Relaxed structures from a DFT study of these cases:
- butanethiol adsorbed on Cu(100), with half a layer of Cl in fourfold hollows (c(2×2))
- the reaction Cl* + BuSH → SBu* + HCl (BuSH = butanethiol) on Cu(100), with half a layer of Cl in fourfold hollows (c(2×2))
- the reaction BuSH → SBu* + H* (by S-H scission, on the surface's metal atoms; BuSH = butanethiol) on Cu(100), with half a layer of Cl in fourfold hollows (c(2×2))

They can include metastable forms and reference structures, such as a clean host or a free molecule. Learned potentials proposed many of the starting structures, and made any amorphous part.

A slab (C4Cl8Cu64H10S), relaxed in r2SCAN+rVV10 with the first 32 atoms held:
87
Lattice="10.07 0 0 0 10.07 0 0 0 27.5" pbc="T T F"
Cu 1.259 1.259 6
Cu 3.776 1.259 6
Cu 6.294 1.259 6
Cu 8.811 1.259 6
Cu 1.259 3.776 6
Cu 3.776 3.776 6
Cu 6.294 3.776 6
Cu 8.811 3.776 6
Cu 1.259 6.294 6
Cu 3.776 6.294 6
Cu 6.294 6.294 6
Cu 8.811 6.294 6
Cu 1.259 8.811 6
Cu 3.776 8.811 6
Cu 6.294 8.811 6
Cu 8.811 8.811 6
Cu 0 0 7.78
Cu 2.518 0 7.78
Cu 5.035 0 7.78
Cu 7.552 0 7.78
Cu 0 2.518 7.78
Cu 2.518 2.518 7.78
Cu 5.035 2.518 7.78
Cu 7.552 2.518 7.78
Cu 0 5.035 7.78
Cu 2.518 5.035 7.78
Cu 5.035 5.035 7.78
Cu 7.552 5.035 7.78
Cu 0 7.552 7.78
Cu 2.518 7.552 7.78
Cu 5.035 7.552 7.78
Cu 7.552 7.552 7.78
Cu 1.259 1.259 9.578
Cu 3.778 1.258 9.571
Cu 6.294 1.259 9.581
Cu 8.81 1.26 9.571
Cu 1.259 3.777 9.571
Cu 3.776 3.775 9.58
Cu 6.294 3.774 9.57
Cu 8.812 3.775 9.579
Cu 1.258 6.293 9.58
Cu 3.775 6.293 9.569
Cu 6.294 6.294 9.576
Cu 8.813 6.294 9.569
Cu 1.26 8.811 9.569
Cu 3.776 8.812 9.579
Cu 6.293 8.813 9.569
Cu 8.811 8.813 9.578
Cu 0.002 0.002 11.36
Cu 2.518 0 11.363
Cu 5.035 0 11.366
Cu 7.552 0.002 11.365
Cu 0 2.517 11.362
Cu 2.518 2.516 11.362
Cu 5.035 2.517 11.366
Cu 7.55 2.517 11.369
Cu 0 5.035 11.364
Cu 2.518 5.034 11.364
Cu 5.034 5.032 11.356
Cu 7.554 5.033 11.357
Cu 0 7.553 11.361
Cu 2.516 7.551 11.363
Cu 5.033 7.554 11.356
Cu 7.554 7.555 11.355
Cl 6.29 1.249 13.019
Cl 1.264 1.262 13.014
Cl 3.78 3.782 13.024
Cl 8.813 3.776 13.008
Cl 1.256 6.291 13.019
Cl 6.294 6.299 13
Cl 3.772 8.804 13.017
Cl 8.82 8.815 13.012
H 5.791 3.897 15.065
H 7.918 5.475 15.27
H 7.559 7.855 15.401
H 5.557 6.359 15.727
H 5.29 8.877 15.699
S 6.612 3.633 16.097
C 7.36 5.29 16.192
C 7.038 7.784 16.362
H 6.545 9.902 16.398
C 6.372 6.415 16.457
C 6.048 8.934 16.485
H 8.093 5.215 16.998
H 7.811 7.87 17.134
H 5.911 6.278 17.44
H 5.528 8.909 17.445

A slab (C4Cl8Cu64H10S), relaxed in r2SCAN+rVV10 with the first 32 atoms held:
87
Lattice="10.07 0 0 0 10.07 0 0 0 27.5" pbc="T T F"
Cu 1.259 1.259 6
Cu 3.776 1.259 6
Cu 6.294 1.259 6
Cu 8.811 1.259 6
Cu 1.259 3.776 6
Cu 3.776 3.776 6
Cu 6.294 3.776 6
Cu 8.811 3.776 6
Cu 1.259 6.294 6
Cu 3.776 6.294 6
Cu 6.294 6.294 6
Cu 8.811 6.294 6
Cu 1.259 8.811 6
Cu 3.776 8.811 6
Cu 6.294 8.811 6
Cu 8.811 8.811 6
Cu 0 0 7.78
Cu 2.518 0 7.78
Cu 5.035 0 7.78
Cu 7.552 0 7.78
Cu 0 2.518 7.78
Cu 2.518 2.518 7.78
Cu 5.035 2.518 7.78
Cu 7.552 2.518 7.78
Cu 0 5.035 7.78
Cu 2.518 5.035 7.78
Cu 5.035 5.035 7.78
Cu 7.552 5.035 7.78
Cu 0 7.552 7.78
Cu 2.518 7.552 7.78
Cu 5.035 7.552 7.78
Cu 7.552 7.552 7.78
Cu 1.26 1.26 9.58
Cu 3.778 1.258 9.572
Cu 6.293 1.258 9.58
Cu 8.812 1.261 9.571
Cu 1.257 3.776 9.572
Cu 3.775 3.775 9.58
Cu 6.296 3.773 9.57
Cu 8.811 3.776 9.582
Cu 1.258 6.293 9.58
Cu 3.775 6.293 9.57
Cu 6.293 6.294 9.577
Cu 8.812 6.294 9.571
Cu 1.263 8.811 9.57
Cu 3.776 8.812 9.581
Cu 6.293 8.812 9.571
Cu 8.812 8.812 9.578
Cu 0.005 0.004 11.357
Cu 2.521 0 11.367
Cu 7.553 0.001 11.361
Cu -0.001 2.521 11.367
Cu 2.517 2.517 11.364
Cu 5.035 2.514 11.366
Cu 7.552 2.518 11.368
Cu 2.515 5.034 11.366
Cu 5.03 5.029 11.355
Cu 7.554 5.033 11.361
Cu 10.068 5.037 11.367
Cu 0.001 7.552 11.359
Cu 2.517 7.553 11.367
Cu 5.033 7.554 11.36
Cu 7.553 7.552 11.363
Cu 5.037 10.068 11.368
Cl 1.258 1.263 13.018
Cl 6.302 1.255 13.022
Cl 3.774 3.769 13.018
Cl 8.808 3.784 13.033
Cl 1.26 6.296 13.013
Cl 6.267 6.274 12.996
Cl 3.782 8.813 13.023
Cl 8.833 8.825 13.005
H 8.514 6.594 14.712
H 6.715 8.455 14.808
H 0.001 4.798 15.776
C 8.398 6.511 15.794
C 6.703 8.396 15.902
H 7.614 5.779 16.002
H 5.419 0.066 16.107
H 7.144 0.426 16.202
H 5.911 7.684 16.159
H 8.837 8.582 16.156
C 8.046 7.863 16.396
S 9.973 5.924 16.503
C 6.377 9.767 16.477
H 8.022 7.78 17.488
H 6.326 9.735 17.567

A slab (C4Cl8Cu64H10S), relaxed in r2SCAN+rVV10 with the first 32 atoms held:
87
Lattice="10.07 0 0 0 10.07 0 0 0 27.5" pbc="T T F"
Cu 1.259 1.259 6
Cu 3.776 1.259 6
Cu 6.294 1.259 6
Cu 8.811 1.259 6
Cu 1.259 3.776 6
Cu 3.776 3.776 6
Cu 6.294 3.776 6
Cu 8.811 3.776 6
Cu 1.259 6.294 6
Cu 3.776 6.294 6
Cu 6.294 6.294 6
Cu 8.811 6.294 6
Cu 1.259 8.811 6
Cu 3.776 8.811 6
Cu 6.294 8.811 6
Cu 8.811 8.811 6
Cu 0 0 7.78
Cu 2.518 0 7.78
Cu 5.035 0 7.78
Cu 7.552 0 7.78
Cu 0 2.518 7.78
Cu 2.518 2.518 7.78
Cu 5.035 2.518 7.78
Cu 7.552 2.518 7.78
Cu 0 5.035 7.78
Cu 2.518 5.035 7.78
Cu 5.035 5.035 7.78
Cu 7.552 5.035 7.78
Cu 0 7.552 7.78
Cu 2.518 7.552 7.78
Cu 5.035 7.552 7.78
Cu 7.552 7.552 7.78
Cu 1.258 1.26 9.58
Cu 3.776 1.26 9.571
Cu 6.295 1.259 9.58
Cu 8.812 1.26 9.571
Cu 1.258 3.776 9.573
Cu 3.775 3.776 9.581
Cu 6.293 3.776 9.572
Cu 8.812 3.776 9.581
Cu 1.257 6.292 9.581
Cu 3.775 6.291 9.57
Cu 6.295 6.293 9.58
Cu 8.811 6.294 9.572
Cu 1.258 8.811 9.57
Cu 3.775 8.812 9.576
Cu 6.295 8.812 9.569
Cu 8.812 8.811 9.579
Cu 0.001 0.001 11.364
Cu 2.517 0.001 11.359
Cu 5.038 0.001 11.359
Cu 7.554 0.001 11.363
Cu 0.001 2.517 11.367
Cu 2.517 2.517 11.367
Cu 5.034 2.518 11.364
Cu 7.553 2.518 11.364
Cu -0.001 5.036 11.368
Cu 2.515 5.035 11.369
Cu 5.033 5.033 11.362
Cu 7.552 5.035 11.363
Cu 2.514 7.55 11.359
Cu 0 7.552 11.366
Cu 5.036 7.551 11.353
Cu 7.554 7.554 11.364
Cl 1.268 1.253 13.021
Cl 6.288 1.263 13.022
Cl 3.776 3.779 13.02
Cl 8.809 3.775 13.019
Cl 1.256 6.301 13.022
Cl 6.286 6.295 13.021
Cl 3.782 8.798 12.995
Cl 8.814 8.821 13.006
H 6.746 9.196 15.05
H 4.392 0.047 15.412
H 7.436 6.644 15.505
H 4.937 7.632 15.652
H 2.528 8.443 15.681
C 6.666 8.829 16.077
C 4.264 9.562 16.348
S 7.936 7.555 16.357
C 5.243 8.391 16.383
C 2.814 9.118 16.491
H 2.13 9.968 16.473
H 6.966 9.65 16.734
H 4.52 0.192 17.151
H 5.211 7.907 17.364
H 2.659 8.584 17.432

A slab (C4Cl8Cu64H10S), relaxed in r2SCAN+rVV10 with the first 32 atoms held:
87
Lattice="10.07 0 0 0 10.07 0 0 0 27.5" pbc="T T F"
Cu 1.259 1.259 6
Cu 3.776 1.259 6
Cu 6.294 1.259 6
Cu 8.811 1.259 6
Cu 1.259 3.776 6
Cu 3.776 3.776 6
Cu 6.294 3.776 6
Cu 8.811 3.776 6
Cu 1.259 6.294 6
Cu 3.776 6.294 6
Cu 6.294 6.294 6
Cu 8.811 6.294 6
Cu 1.259 8.811 6
Cu 3.776 8.811 6
Cu 6.294 8.811 6
Cu 8.811 8.811 6
Cu 0 0 7.78
Cu 2.518 0 7.78
Cu 5.035 0 7.78
Cu 7.552 0 7.78
Cu 0 2.518 7.78
Cu 2.518 2.518 7.78
Cu 5.035 2.518 7.78
Cu 7.552 2.518 7.78
Cu 0 5.035 7.78
Cu 2.518 5.035 7.78
Cu 5.035 5.035 7.78
Cu 7.552 5.035 7.78
Cu 0 7.552 7.78
Cu 2.518 7.552 7.78
Cu 5.035 7.552 7.78
Cu 7.552 7.552 7.78
Cu 1.258 1.259 9.578
Cu 3.777 1.259 9.57
Cu 6.294 1.258 9.579
Cu 8.81 1.258 9.569
Cu 1.258 3.777 9.57
Cu 3.777 3.776 9.579
Cu 6.294 3.777 9.57
Cu 8.811 3.777 9.577
Cu 1.258 6.294 9.577
Cu 3.778 6.294 9.569
Cu 6.295 6.294 9.58
Cu 8.811 6.294 9.571
Cu 1.259 8.812 9.569
Cu 3.777 8.811 9.579
Cu 6.293 8.811 9.572
Cu 8.809 8.811 9.579
Cu 0 0 11.36
Cu 2.517 0.002 11.362
Cu 5.033 0 11.363
Cu 7.551 0 11.366
Cu 0.001 2.517 11.358
Cu 2.517 2.517 11.361
Cu 5.033 2.518 11.362
Cu 7.55 2.516 11.359
Cu 0 5.036 11.364
Cu 2.52 5.033 11.356
Cu 5.038 5.036 11.362
Cu 7.554 5.037 11.365
Cu 2.519 7.555 11.357
Cu 5.036 7.553 11.366
Cu 7.553 7.551 11.367
Cu 10.068 7.554 11.36
Cl 1.256 1.26 13.02
Cl 6.285 1.257 13.02
Cl 3.777 3.786 13.02
Cl 8.804 3.755 12.997
Cl 1.275 6.3 13
Cl 6.292 6.294 13.019
Cl 3.773 8.814 13.021
Cl 8.816 8.818 13.01
H 0.947 4.136 15.013
H 2.759 2.279 15.351
S 9.021 6.204 15.738
H 1.27 6.468 15.917
H 3.139 4.696 15.994
C 1.025 4.327 16.089
C 2.853 2.595 16.392
H 8.332 5.234 16.364
C 0.592 5.753 16.389
H 0.336 3.629 16.577
C 2.452 4.055 16.558
H 3.886 2.426 16.699
H 2.213 1.944 16.992
H 0.613 5.948 17.463
H 2.551 4.347 17.609

A slab (C4Cl8Cu64H10S), relaxed in r2SCAN+rVV10 with the first 32 atoms held:
87
Lattice="10.07 0 0 0 10.07 0 0 0 27.5" pbc="T T F"
Cu 1.259 1.259 6
Cu 3.776 1.259 6
Cu 6.294 1.259 6
Cu 8.811 1.259 6
Cu 1.259 3.776 6
Cu 3.776 3.776 6
Cu 6.294 3.776 6
Cu 8.811 3.776 6
Cu 1.259 6.294 6
Cu 3.776 6.294 6
Cu 6.294 6.294 6
Cu 8.811 6.294 6
Cu 1.259 8.811 6
Cu 3.776 8.811 6
Cu 6.294 8.811 6
Cu 8.811 8.811 6
Cu 0 0 7.78
Cu 2.518 0 7.78
Cu 5.035 0 7.78
Cu 7.552 0 7.78
Cu 0 2.518 7.78
Cu 2.518 2.518 7.78
Cu 5.035 2.518 7.78
Cu 7.552 2.518 7.78
Cu 0 5.035 7.78
Cu 2.518 5.035 7.78
Cu 5.035 5.035 7.78
Cu 7.552 5.035 7.78
Cu 0 7.552 7.78
Cu 2.518 7.552 7.78
Cu 5.035 7.552 7.78
Cu 7.552 7.552 7.78
Cu 1.258 1.258 9.579
Cu 3.777 1.258 9.571
Cu 6.295 1.259 9.582
Cu 8.811 1.259 9.572
Cu 1.259 3.776 9.57
Cu 3.776 3.776 9.58
Cu 6.294 3.776 9.572
Cu 8.811 3.775 9.579
Cu 1.259 6.294 9.58
Cu 3.776 6.294 9.57
Cu 6.295 6.294 9.579
Cu 8.812 6.294 9.57
Cu 1.259 8.811 9.571
Cu 3.776 8.812 9.579
Cu 6.295 8.813 9.571
Cu 8.813 8.813 9.58
Cu 0.001 0 11.365
Cu 2.519 -0.001 11.363
Cu 5.037 0.002 11.365
Cu 7.554 0.002 11.367
Cu 0 2.517 11.365
Cu 2.517 2.515 11.361
Cu 5.036 2.518 11.365
Cu 7.552 2.518 11.368
Cu 0.001 5.035 11.363
Cu 2.517 5.036 11.361
Cu 5.034 5.034 11.361
Cu 7.553 5.034 11.361
Cu 0.002 7.552 11.365
Cu 2.519 7.553 11.365
Cu 5.035 7.554 11.358
Cu 7.555 7.554 11.36
Cl 1.259 1.254 13.015
Cl 6.296 1.261 13.024
Cl 3.764 3.771 13.014
Cl 8.819 3.783 13.008
Cl 1.266 6.293 13.019
Cl 6.29 6.301 13.01
Cl 3.786 8.815 13.016
Cl 8.81 8.806 13.018
H 5.994 3.849 14.732
H 4.294 5.736 15.21
H 2.527 7.587 15.452
H 6.729 6.165 15.821
H 4.999 8.024 15.823
S 6.397 3.787 16.013
C 4.614 5.95 16.237
C 6.065 5.532 16.413
C 2.938 7.837 16.433
C 4.403 7.433 16.528
H 2.808 8.91 16.586
H 3.979 5.341 16.887
H 2.338 7.315 17.181
H 6.37 5.634 17.457
H 4.788 7.668 17.526

A slab (C4Cl8Cu64H10S), relaxed in r2SCAN+rVV10 with the first 32 atoms held:
87
Lattice="10.07 0 0 0 10.07 0 0 0 27.5" pbc="T T F"
Cu 1.259 1.259 6
Cu 3.776 1.259 6
Cu 6.294 1.259 6
Cu 8.811 1.259 6
Cu 1.259 3.776 6
Cu 3.776 3.776 6
Cu 6.294 3.776 6
Cu 8.811 3.776 6
Cu 1.259 6.294 6
Cu 3.776 6.294 6
Cu 6.294 6.294 6
Cu 8.811 6.294 6
Cu 1.259 8.811 6
Cu 3.776 8.811 6
Cu 6.294 8.811 6
Cu 8.811 8.811 6
Cu 0 0 7.78
Cu 2.518 0 7.78
Cu 5.035 0 7.78
Cu 7.552 0 7.78
Cu 0 2.518 7.78
Cu 2.518 2.518 7.78
Cu 5.035 2.518 7.78
Cu 7.552 2.518 7.78
Cu 0 5.035 7.78
Cu 2.518 5.035 7.78
Cu 5.035 5.035 7.78
Cu 7.552 5.035 7.78
Cu 0 7.552 7.78
Cu 2.518 7.552 7.78
Cu 5.035 7.552 7.78
Cu 7.552 7.552 7.78
Cu 1.26 1.261 9.579
Cu 3.777 1.259 9.571
Cu 6.293 1.261 9.58
Cu 8.811 1.262 9.57
Cu 1.258 3.777 9.572
Cu 3.777 3.777 9.581
Cu 6.294 3.777 9.573
Cu 8.811 3.777 9.582
Cu 1.259 6.293 9.579
Cu 3.776 6.294 9.572
Cu 6.293 6.292 9.581
Cu 8.811 6.292 9.571
Cu 1.26 8.811 9.569
Cu 3.776 8.811 9.581
Cu 6.292 8.811 9.57
Cu 8.812 8.811 9.576
Cu 0.003 0.003 11.354
Cu 2.519 0 11.363
Cu 5.035 0 11.365
Cu 7.551 0.003 11.355
Cu -0.001 2.52 11.365
Cu 2.519 2.52 11.363
Cu 5.037 2.517 11.366
Cu 7.554 2.519 11.368
Cu 2.517 5.036 11.365
Cu 5.035 5.036 11.365
Cu 7.552 5.036 11.369
Cu 10.068 5.035 11.369
Cu 0.002 7.551 11.358
Cu 2.517 7.552 11.366
Cu 5.034 7.553 11.365
Cu 7.551 7.551 11.357
Cl 1.263 1.263 13.013
Cl 6.296 1.25 13.021
Cl 3.782 3.778 13.016
Cl 8.807 3.774 13.019
Cl 1.26 6.297 13.012
Cl 6.293 6.303 13.026
Cl 3.775 8.813 13.02
Cl 8.811 8.816 12.997
H 8.258 6.499 15.048
H 0.3 8.09 15.291
H 9.983 0.416 15.417
H 7.719 1.441 15.738
H 7.999 8.972 15.702
S 9.059 6.243 16.097
C 9.796 7.904 16.202
C 9.464 0.327 16.377
C 8.798 9.026 16.449
C 8.475 1.475 16.526
H 8.976 2.443 16.464
H 0.444 7.835 17.023
H 0.169 0.397 17.149
H 8.318 8.883 17.422
H 7.955 1.428 17.485

A slab (Cl8Cu64), relaxed in r2SCAN+rVV10 with the first 32 atoms held:
72
Lattice="10.07 0 0 0 10.07 0 0 0 27.5" pbc="T T F"
Cu 1.259 1.259 6
Cu 3.776 1.259 6
Cu 6.294 1.259 6
Cu 8.811 1.259 6
Cu 1.259 3.776 6
Cu 3.776 3.776 6
Cu 6.294 3.776 6
Cu 8.811 3.776 6
Cu 1.259 6.294 6
Cu 3.776 6.294 6
Cu 6.294 6.294 6
Cu 8.811 6.294 6
Cu 1.259 8.811 6
Cu 3.776 8.811 6
Cu 6.294 8.811 6
Cu 8.811 8.811 6
Cu 0 0 7.78
Cu 2.518 0 7.78
Cu 5.035 0 7.78
Cu 7.552 0 7.78
Cu 0 2.518 7.78
Cu 2.518 2.518 7.78
Cu 5.035 2.518 7.78
Cu 7.552 2.518 7.78
Cu 0 5.035 7.78
Cu 2.518 5.035 7.78
Cu 5.035 5.035 7.78
Cu 7.552 5.035 7.78
Cu 0 7.552 7.78
Cu 2.518 7.552 7.78
Cu 5.035 7.552 7.78
Cu 7.552 7.552 7.78
Cu 1.259 1.259 9.58
Cu 3.776 1.258 9.571
Cu 6.294 1.259 9.58
Cu 8.811 1.258 9.571
Cu 1.259 3.777 9.571
Cu 3.776 3.776 9.58
Cu 6.293 3.776 9.571
Cu 8.812 3.776 9.58
Cu 1.259 6.294 9.58
Cu 3.776 6.294 9.571
Cu 6.294 6.293 9.58
Cu 8.812 6.294 9.572
Cu 1.258 8.811 9.571
Cu 3.777 8.812 9.58
Cu 6.294 8.811 9.571
Cu 8.811 8.812 9.58
Cu 0 0 11.364
Cu 2.518 0 11.364
Cu 5.035 0 11.364
Cu 7.552 0.001 11.364
Cu 0 2.517 11.363
Cu 2.517 2.518 11.363
Cu 5.034 2.518 11.363
Cu 7.552 2.518 11.364
Cu 0 5.035 11.363
Cu 2.518 5.036 11.363
Cu 5.036 5.035 11.364
Cu 7.553 5.035 11.363
Cu -0.001 7.553 11.364
Cu 2.518 7.553 11.364
Cu 5.035 7.553 11.364
Cu 7.552 7.553 11.364
Cl 1.259 1.258 13.015
Cl 6.291 1.263 13.017
Cl 3.773 3.78 13.016
Cl 8.812 3.777 13.014
Cl 1.258 6.3 13.02
Cl 6.294 6.293 13.016
Cl 3.779 8.813 13.017
Cl 8.808 8.814 13.018

A slab (C4Cl7Cu64H9S), relaxed in r2SCAN+rVV10 with the first 32 atoms held:
85
Lattice="10.07 0 0 0 10.07 0 0 0 27.5" pbc="T T F"
Cu 1.259 1.259 6
Cu 3.776 1.259 6
Cu 6.294 1.259 6
Cu 8.811 1.259 6
Cu 1.259 3.776 6
Cu 3.776 3.776 6
Cu 6.294 3.776 6
Cu 8.811 3.776 6
Cu 1.259 6.294 6
Cu 3.776 6.294 6
Cu 6.294 6.294 6
Cu 8.811 6.294 6
Cu 1.259 8.811 6
Cu 3.776 8.811 6
Cu 6.294 8.811 6
Cu 8.811 8.811 6
Cu 0 0 7.78
Cu 2.518 0 7.78
Cu 5.035 0 7.78
Cu 7.552 0 7.78
Cu 0 2.518 7.78
Cu 2.518 2.518 7.78
Cu 5.035 2.518 7.78
Cu 7.552 2.518 7.78
Cu 0 5.035 7.78
Cu 2.518 5.035 7.78
Cu 5.035 5.035 7.78
Cu 7.552 5.035 7.78
Cu 0 7.552 7.78
Cu 2.518 7.552 7.78
Cu 5.035 7.552 7.78
Cu 7.552 7.552 7.78
Cu 6.303 1.24 9.542
Cu 8.81 3.746 9.539
Cu 1.285 6.297 9.539
Cu 8.792 6.307 9.538
Cu 3.795 8.807 9.54
Cu 8.83 1.216 9.616
Cu 1.225 1.291 9.621
Cu 3.752 1.286 9.55
Cu 1.289 3.749 9.576
Cu 3.751 3.815 9.621
Cu 6.272 3.783 9.553
Cu 3.814 6.279 9.617
Cu 6.271 6.309 9.616
Cu 1.245 8.835 9.551
Cu 6.327 8.775 9.607
Cu 8.793 8.831 9.617
Cu 10.027 5.069 11.225
Cu 2.574 0.015 11.255
Cu 5 0.033 11.264
Cu 5.039 2.462 11.26
Cu 7.477 2.539 11.285
Cu 7.603 4.98 11.259
Cu 0.049 7.497 11.259
Cu 2.489 7.642 11.277
Cu 9.982 2.501 11.449
Cu 2.525 5.14 11.449
Cu 7.533 0.008 11.452
Cu 2.542 2.515 11.52
Cu 5.073 4.974 11.515
Cu 7.59 7.505 11.484
Cu 5.02 7.568 11.454
Cu 0.05 10.018 11.511
S 1.077 3.967 12.763
Cl 8.39 1.624 13.12
Cl 6.767 5.793 13.136
Cl 3.38 6.744 13.123
Cl 9.246 8.226 13.15
Cl 5.902 9.197 13.085
Cl 1.724 0.423 13.221
Cl 4.488 3.214 13.236
H 0.335 5.577 14.336
C 0.606 4.528 14.472
H 9.778 3.953 14.711
H 2.306 2.364 14.93
H 2.617 4.848 15.151
C 1.709 4.344 15.493
C 2.011 2.894 15.838
H 1.098 2.407 16.197
H 1.383 4.877 16.396
H 4.043 3.224 16.505
C 3.119 2.772 16.874
H 3.329 1.728 17.106
H 2.849 3.276 17.805

A slab (C4Cl7Cu64H9S), relaxed in r2SCAN+rVV10 with the first 32 atoms held:
85
Lattice="10.07 0 0 0 10.07 0 0 0 27.5" pbc="T T F"
Cu 1.259 1.259 6
Cu 3.776 1.259 6
Cu 6.294 1.259 6
Cu 8.811 1.259 6
Cu 1.259 3.776 6
Cu 3.776 3.776 6
Cu 6.294 3.776 6
Cu 8.811 3.776 6
Cu 1.259 6.294 6
Cu 3.776 6.294 6
Cu 6.294 6.294 6
Cu 8.811 6.294 6
Cu 1.259 8.811 6
Cu 3.776 8.811 6
Cu 6.294 8.811 6
Cu 8.811 8.811 6
Cu 0 0 7.78
Cu 2.518 0 7.78
Cu 5.035 0 7.78
Cu 7.552 0 7.78
Cu 0 2.518 7.78
Cu 2.518 2.518 7.78
Cu 5.035 2.518 7.78
Cu 7.552 2.518 7.78
Cu 0 5.035 7.78
Cu 2.518 5.035 7.78
Cu 5.035 5.035 7.78
Cu 7.552 5.035 7.78
Cu 0 7.552 7.78
Cu 2.518 7.552 7.78
Cu 5.035 7.552 7.78
Cu 7.552 7.552 7.78
Cu 6.3 1.242 9.544
Cu 8.811 3.754 9.545
Cu 1.281 6.293 9.547
Cu 8.801 6.304 9.545
Cu 3.795 8.805 9.544
Cu 8.821 1.214 9.613
Cu 1.222 1.278 9.612
Cu 3.751 1.284 9.553
Cu 1.281 3.752 9.565
Cu 3.755 3.813 9.612
Cu 6.273 3.787 9.554
Cu 3.821 6.283 9.613
Cu 6.273 6.312 9.616
Cu 1.25 8.83 9.553
Cu 6.326 8.781 9.61
Cu 8.793 8.832 9.614
Cu 2.569 0 11.268
Cu 4.998 0.04 11.264
Cu 5.031 2.469 11.268
Cu 7.47 2.543 11.283
Cu 7.604 4.984 11.266
Cu 10.025 5.08 11.267
Cu 0.052 7.501 11.267
Cu 2.493 7.632 11.284
Cu 9.964 2.48 11.424
Cu 2.554 5.138 11.424
Cu 7.533 0.016 11.471
Cu 2.542 2.487 11.49
Cu 5.084 4.979 11.518
Cu 7.592 7.512 11.463
Cu 5.024 7.578 11.466
Cu 0.062 10.024 11.512
S 1.155 3.881 12.677
Cl 8.385 1.698 13.142
Cl 6.78 5.875 13.125
Cl 3.381 6.719 13.13
Cl 9.225 8.365 13.108
Cl 5.872 9.244 13.105
Cl 1.787 0.486 13.253
Cl 4.558 3.263 13.251
H 9.323 5.232 14.38
C 1.018 4.019 14.501
H 0.751 6.146 14.485
H 0.534 3.096 14.825
H 2.047 4.037 14.866
C 0.233 5.262 14.87
H 8.36 6.665 16.239
C 0.041 5.395 16.378
H 9.877 7.55 16.384
C 9.339 6.662 16.723
H 9.578 4.515 16.754
H 1.019 5.404 16.872
H 9.184 6.751 17.799

A slab (Cl8Cu64), relaxed in r2SCAN+rVV10 with the first 32 atoms held:
72
Lattice="10.07 0 0 0 10.07 0 0 0 27.5" pbc="T T F"
Cu 1.259 1.259 6
Cu 3.776 1.259 6
Cu 6.294 1.259 6
Cu 8.811 1.259 6
Cu 1.259 3.776 6
Cu 3.776 3.776 6
Cu 6.294 3.776 6
Cu 8.811 3.776 6
Cu 1.259 6.294 6
Cu 3.776 6.294 6
Cu 6.294 6.294 6
Cu 8.811 6.294 6
Cu 1.259 8.811 6
Cu 3.776 8.811 6
Cu 6.294 8.811 6
Cu 8.811 8.811 6
Cu 0 0 7.78
Cu 2.518 0 7.78
Cu 5.035 0 7.78
Cu 7.552 0 7.78
Cu 0 2.518 7.78
Cu 2.518 2.518 7.78
Cu 5.035 2.518 7.78
Cu 7.552 2.518 7.78
Cu 0 5.035 7.78
Cu 2.518 5.035 7.78
Cu 5.035 5.035 7.78
Cu 7.552 5.035 7.78
Cu 0 7.552 7.78
Cu 2.518 7.552 7.78
Cu 5.035 7.552 7.78
Cu 7.552 7.552 7.78
Cu 6.293 6.275 9.525
Cu 3.753 8.815 9.534
Cu 6.316 8.848 9.547
Cu 1.27 1.274 9.568
Cu 3.793 1.271 9.577
Cu 6.322 1.276 9.619
Cu 8.797 1.284 9.601
Cu 3.777 3.741 9.602
Cu 6.296 3.739 9.587
Cu 1.286 3.767 9.583
Cu 8.813 3.769 9.562
Cu 3.739 6.248 9.559
Cu 1.248 6.296 9.59
Cu 8.831 6.324 9.566
Cu 1.223 8.8 9.582
Cu 8.814 8.835 9.604
Cu 5.019 7.551 11.195
Cu 0.041 0.022 11.314
Cu 5.07 5.116 11.311
Cu 7.548 5.087 11.281
Cu 10.021 5.104 11.283
Cu 2.579 7.525 11.301
Cu 7.46 7.519 11.268
Cu 2.524 9.986 11.308
Cu 4.995 9.983 11.296
Cu 2.552 2.456 11.432
Cu 0.054 2.58 11.389
Cu 2.506 5.011 11.449
Cu 5.073 2.508 11.458
Cu 7.593 2.563 11.482
Cu 10.023 7.599 11.536
Cu 7.538 10.024 11.504
Cl 9.122 1.163 12.988
Cl 4.101 4.081 13.038
Cl 5.854 0.906 13.083
Cl 0.839 4.123 13.053
Cl 2.438 1.007 13.213
Cl 7.452 4.115 13.234
Cl 1.572 7.524 13.234
Cl 8.254 7.971 13.233
